Relaxed point defects in GaN (P63mc)

Each is one defect in a periodic cell, named by the atoms that it adds and removes. Nearby atoms may have rearranged, and its site needn't be the most stable one. Unless it was free, the lattice is the bulk crystal's, which may come from another functional.

Ga in place of one N atom (Ga37N35, charge +4), loosely relaxed in r2SCAN:
72
Lattice="9.5494 0 0 4.7747 8.27 0 0 0 10.3668" pbc="T T T"
Ga 4.802 4.611 0.019
Ga 7.946 4.591 0.036
Ga 6.358 7.343 0.037
Ga 9.542 7.348 0.014
Ga 10.321 2.297 1.133
N 6.369 1.853 1.949
N 11.127 4.528 1.947
N 3.127 1.855 1.95
N 4.77 4.592 1.965
N 7.938 4.603 1.984
N 6.363 7.331 1.987
N 9.541 7.345 1.96
N 12.746 7.344 1.952
Ga 4.785 0.896 2.601
Ga 6.347 3.691 2.628
Ga 4.778 6.409 2.628
Ga 7.96 6.435 2.635
Ga 11.126 6.447 2.601
Ga 7.806 0.831 2.665
Ga 3.218 3.694 2.654
Ga 1.795 0.734 2.81
Ga 9.486 3.953 2.821
N 4.76 0.915 4.532
N 11.131 6.421 4.532
N 7.965 0.923 4.572
N 3.189 3.68 4.576
N 6.367 3.69 4.559
N 4.786 6.426 4.559
N 7.957 6.432 4.576
N 1.592 0.914 4.664
N 9.545 3.682 4.671
Ga 9.536 1.831 5.235
Ga 3.22 1.865 5.225
Ga 6.328 1.867 5.161
Ga 4.782 4.6 5.217
Ga 11.183 4.615 5.23
Ga 6.361 7.302 5.247
Ga 12.737 7.304 5.161
Ga 9.548 7.351 5.201
Ga 7.911 4.617 5.254
N 6.302 1.863 7.094
N 12.722 7.282 7.093
N 3.195 1.856 7.165
N 4.783 4.598 7.159
N 7.94 4.603 7.195
N 11.162 4.596 7.17
N 6.364 7.329 7.188
N 9.541 7.346 7.15
N 9.516 1.817 7.284
Ga 7.758 0.803 7.624
Ga 1.684 0.874 7.694
Ga 9.558 3.775 7.704
Ga 4.766 0.905 7.782
Ga 3.211 3.691 7.795
Ga 6.35 3.673 7.806
Ga 4.764 6.418 7.805
Ga 7.963 6.436 7.825
Ga 11.124 6.433 7.782
Ga 9.379 1.731 9.346
N 7.808 0.831 9.613
N 4.769 0.905 9.734
N 3.21 3.691 9.744
N 11.126 6.435 9.735
N 1.541 0.985 9.844
N 9.582 3.593 9.849
N 6.382 3.67 9.752
N 7.953 6.43 9.771
N 4.777 6.45 9.751
Ga 3.262 1.866 10.33
Ga 11.206 4.65 10.329
Ga 6.346 1.845 10.36
Ga 12.728 7.331 10.363

Ga in place of one N atom (Ga37N35, charge -2), loosely relaxed in r2SCAN:
72
Lattice="9.5494 0 0 4.7747 8.27 0 0 0 10.3668" pbc="T T T"
Ga 3.166 1.825 0.01
Ga 6.397 1.826 0.011
Ga 4.784 4.604 0.036
Ga 7.993 4.588 0.013
Ga 11.121 4.59 0.01
Ga 6.373 7.395 0.015
Ga 9.554 7.355 0.011
Ga 12.737 7.393 0.013
N 3.272 1.836 1.949
Ga 9.545 1.816 1.904
N 6.277 1.836 1.951
N 4.781 4.601 1.974
N 7.93 4.659 1.953
N 11.179 4.665 1.951
N 6.415 7.287 1.954
N 9.549 7.348 1.964
N 12.682 7.275 1.952
Ga 4.774 0.908 2.598
Ga 3.171 3.668 2.571
Ga 6.39 3.665 2.574
Ga 7.964 6.431 2.596
Ga 11.131 6.432 2.599
Ga 4.777 6.464 2.574
Ga 1.753 0.84 2.697
Ga 7.795 0.827 2.691
Ga 9.559 3.837 2.685
N 3.192 3.682 4.538
N 6.369 3.681 4.541
N 4.78 6.434 4.541
N 4.78 0.914 4.552
N 7.97 6.438 4.552
N 11.139 6.438 4.553
N 1.671 0.881 4.672
N 7.891 0.881 4.67
N 9.556 3.759 4.664
Ga 9.554 1.84 5.054
Ga 3.221 1.857 5.206
Ga 6.34 1.857 5.205
Ga 4.78 4.6 5.179
Ga 7.937 4.616 5.203
Ga 11.175 4.616 5.205
Ga 6.376 7.319 5.205
Ga 12.735 7.32 5.206
Ga 9.554 7.354 5.198
N 9.548 1.836 7.066
N 3.217 1.862 7.137
N 6.332 1.862 7.136
N 4.775 4.594 7.145
N 7.922 4.611 7.135
N 11.178 4.609 7.137
N 6.363 7.31 7.136
N 12.736 7.31 7.138
N 9.55 7.351 7.149
Ga 1.61 0.908 7.667
Ga 7.938 0.908 7.669
Ga 9.549 3.696 7.667
Ga 4.775 0.92 7.807
Ga 3.19 3.678 7.808
Ga 6.361 3.679 7.807
Ga 4.775 6.426 7.808
Ga 7.957 6.431 7.808
Ga 11.142 6.43 7.808
N 1.665 0.889 9.575
N 7.9 0.891 9.577
N 9.556 3.762 9.573
N 4.781 0.921 9.739
N 7.964 6.44 9.739
N 11.146 6.441 9.739
N 3.19 3.682 9.752
N 6.374 3.681 9.75
N 4.78 6.442 9.751
Ga 9.558 1.853 10.092

Ga in place of one N atom (Ga37N35, charge +3, atomic moments summing to 0.7 μB), loosely relaxed in r2SCAN:
72
Lattice="9.5494 0 0 4.7747 8.27 0 0 0 10.3668" pbc="T T T"
Ga 4.777 4.588 0.013
Ga 7.93 4.595 0.043
Ga 11.181 4.594 0.029
Ga 9.559 7.348 0.014
Ga 12.74 7.319 0.002
Ga 9.637 2.299 1.347
N 3.183 1.862 1.947
N 6.354 7.347 1.946
N 6.385 1.879 1.953
N 4.751 4.601 1.959
N 11.122 4.603 1.996
N 7.894 4.688 1.993
N 9.552 7.374 1.963
N 12.741 7.369 1.96
Ga 1.725 0.825 2.642
Ga 4.782 0.925 2.597
Ga 3.183 3.698 2.632
Ga 6.338 3.722 2.63
Ga 4.775 6.422 2.602
Ga 7.949 6.502 2.621
Ga 11.132 6.471 2.621
Ga 7.794 0.842 2.702
Ga 9.465 4.053 2.872
N 4.785 0.926 4.53
N 4.776 6.431 4.537
N 1.584 0.933 4.562
N 7.967 0.933 4.598
N 3.178 3.697 4.564
N 6.367 3.7 4.568
N 7.973 6.445 4.562
N 11.139 6.439 4.56
N 9.541 3.721 4.718
Ga 9.557 1.848 5.221
Ga 3.218 1.867 5.163
Ga 6.337 1.877 5.191
Ga 4.772 4.605 5.208
Ga 6.361 7.322 5.167
Ga 12.744 7.319 5.187
Ga 9.556 7.368 5.209
Ga 7.906 4.637 5.27
Ga 11.183 4.627 5.259
N 3.229 1.85 7.097
N 6.338 1.854 7.124
N 6.378 7.277 7.1
N 12.727 7.29 7.121
N 4.773 4.582 7.154
N 7.947 4.583 7.211
N 11.149 4.582 7.204
N 9.554 7.343 7.158
N 9.561 1.79 7.279
Ga 1.756 0.811 7.631
Ga 7.824 0.827 7.666
Ga 9.548 3.72 7.732
Ga 4.781 0.909 7.789
Ga 3.201 3.663 7.802
Ga 6.346 3.67 7.815
Ga 4.779 6.408 7.785
Ga 7.973 6.423 7.81
Ga 11.133 6.423 7.813
Ga 9.598 1.619 9.419
N 1.729 0.814 9.602
N 4.8 0.91 9.739
N 7.902 0.852 9.658
N 3.186 3.66 9.749
N 4.784 6.426 9.736
N 6.372 3.668 9.757
N 7.991 6.398 9.75
N 11.138 6.403 9.761
N 9.558 3.53 9.928
Ga 3.214 1.828 10.348
Ga 6.373 1.839 10.357
Ga 6.389 7.306 10.364

Ga in place of one N atom (Ga37N35, charge +1, atomic moments summing to 2.2 μB), loosely relaxed in r2SCAN:
72
Lattice="9.5494 0 0 4.7747 8.27 0 0 0 10.3668" pbc="T T T"
Ga 4.78 4.598 0.012
Ga 9.554 7.355 0.003
Ga 9.551 1.842 1.834
N 3.232 1.843 1.949
N 6.321 1.844 1.949
N 7.936 4.632 1.95
N 11.17 4.633 1.948
N 4.779 4.596 1.958
N 6.388 7.313 1.952
N 12.716 7.309 1.95
N 9.551 7.351 1.959
Ga 4.777 0.907 2.602
Ga 3.193 3.681 2.594
Ga 6.365 3.682 2.595
Ga 4.78 6.428 2.595
Ga 7.965 6.437 2.599
Ga 11.134 6.439 2.602
Ga 1.834 0.782 2.728
Ga 7.723 0.783 2.725
Ga 9.552 3.958 2.729
N 4.78 0.918 4.545
N 3.191 3.681 4.54
N 6.369 3.681 4.542
N 4.78 6.432 4.542
N 7.968 6.438 4.544
N 11.143 6.438 4.545
N 1.631 0.901 4.631
N 7.929 0.902 4.63
N 9.554 3.721 4.631
Ga 9.555 1.842 5.167
Ga 3.222 1.863 5.209
Ga 6.339 1.863 5.209
Ga 4.779 4.598 5.191
Ga 7.927 4.618 5.21
Ga 11.182 4.617 5.211
Ga 6.37 7.314 5.209
Ga 12.741 7.315 5.21
Ga 9.554 7.355 5.2
N 9.549 1.837 7.144
N 3.206 1.852 7.138
N 6.343 1.853 7.139
N 4.775 4.593 7.144
N 7.932 4.608 7.139
N 11.166 4.607 7.14
N 6.366 7.321 7.138
N 12.735 7.321 7.138
N 9.55 7.351 7.147
Ga 1.633 0.893 7.688
Ga 7.917 0.894 7.69
Ga 9.548 3.723 7.688
Ga 4.775 0.916 7.795
Ga 3.191 3.679 7.796
Ga 6.359 3.68 7.797
Ga 4.776 6.423 7.796
Ga 7.961 6.434 7.798
Ga 11.139 6.434 7.796
N 1.65 0.89 9.637
N 7.915 0.894 9.638
N 9.554 3.743 9.637
N 4.781 0.919 9.738
N 3.186 3.677 9.745
N 6.374 3.678 9.745
N 4.78 6.438 9.745
N 7.965 6.438 9.74
N 11.145 6.438 9.739
Ga 9.558 1.844 9.89
Ga 3.19 1.837 10.357
Ga 6.372 1.838 10.357
Ga 7.966 4.6 10.362
Ga 11.144 4.601 10.358
Ga 6.374 7.356 10.363
Ga 12.735 7.357 10.359

Ga in place of one N atom (Ga37N35, charge -1, atomic moments summing to 0.8 μB), loosely relaxed in r2SCAN:
72
Lattice="9.5494 0 0 4.7747 8.27 0 0 0 10.3668" pbc="T T T"
Ga 3.17 1.824 0
Ga 4.779 4.598 0.023
Ga 7.988 4.596 0.002
Ga 11.122 4.595 0.002
Ga 6.379 7.382 0.002
Ga 9.558 7.357 0.007
Ga 12.745 7.389 -0.001
Ga 9.558 1.84 1.868
N 7.905 4.673 1.945
N 6.408 7.258 1.944
N 3.216 1.818 1.957
N 6.326 1.833 1.955
N 4.757 4.579 1.965
N 11.147 4.64 1.956
N 12.706 7.304 1.953
N 9.556 7.356 1.961
Ga 4.771 0.914 2.594
Ga 3.154 3.661 2.582
Ga 6.373 3.68 2.577
Ga 4.78 6.43 2.577
Ga 7.973 6.438 2.599
Ga 11.134 6.43 2.595
Ga 1.725 0.758 2.715
Ga 7.784 0.802 2.747
Ga 9.493 3.868 2.706
N 4.788 0.92 4.544
N 3.188 3.68 4.538
N 6.369 3.684 4.537
N 4.781 6.43 4.537
N 11.147 6.446 4.546
N 7.974 6.444 4.55
N 1.661 0.883 4.663
N 7.914 0.893 4.669
N 9.553 3.758 4.663
Ga 9.567 1.852 5.102
Ga 3.223 1.857 5.203
Ga 6.341 1.865 5.21
Ga 4.777 4.596 5.185
Ga 7.931 4.623 5.209
Ga 11.176 4.623 5.204
Ga 6.375 7.314 5.21
Ga 12.743 7.316 5.213
Ga 9.559 7.359 5.199
N 9.555 1.841 7.088
N 3.219 1.859 7.132
N 6.341 1.859 7.138
N 4.774 4.593 7.145
N 7.922 4.613 7.135
N 11.178 4.614 7.134
N 6.364 7.311 7.136
N 12.739 7.318 7.141
N 9.554 7.354 7.149
Ga 1.621 0.904 7.668
Ga 7.943 0.91 7.68
Ga 9.551 3.71 7.667
Ga 4.778 0.922 7.806
Ga 3.188 3.678 7.803
Ga 6.362 3.681 7.804
Ga 4.777 6.424 7.805
Ga 7.96 6.434 7.804
Ga 11.145 6.433 7.807
N 1.672 0.883 9.577
N 7.916 0.897 9.595
N 9.557 3.77 9.574
N 4.789 0.926 9.745
N 6.375 3.682 9.749
N 4.783 6.438 9.75
N 7.971 6.443 9.736
N 11.154 6.445 9.744
N 3.184 3.678 9.752
Ga 9.577 1.861 10.041
Ga 6.403 1.832 10.364
